Relaxed crystal structures

AgIn4GaSe8 (P-42m), relaxed in r2SCAN+rVV10:
{"group": "P-42m", "cell": {"a": 5.801, "c": 11.556}, "sites": [["Ag", "1a", 0, 0, 0], ["In", "4m", 0, 0.5, 0.2524], ["Ga", "1b", 0.5, 0.5, 0.5], ["Se", "4n", 0.2402, 0.2402, 0.3986], ["Se", "4n", 0.2726, 0.2726, 0.8791]]}
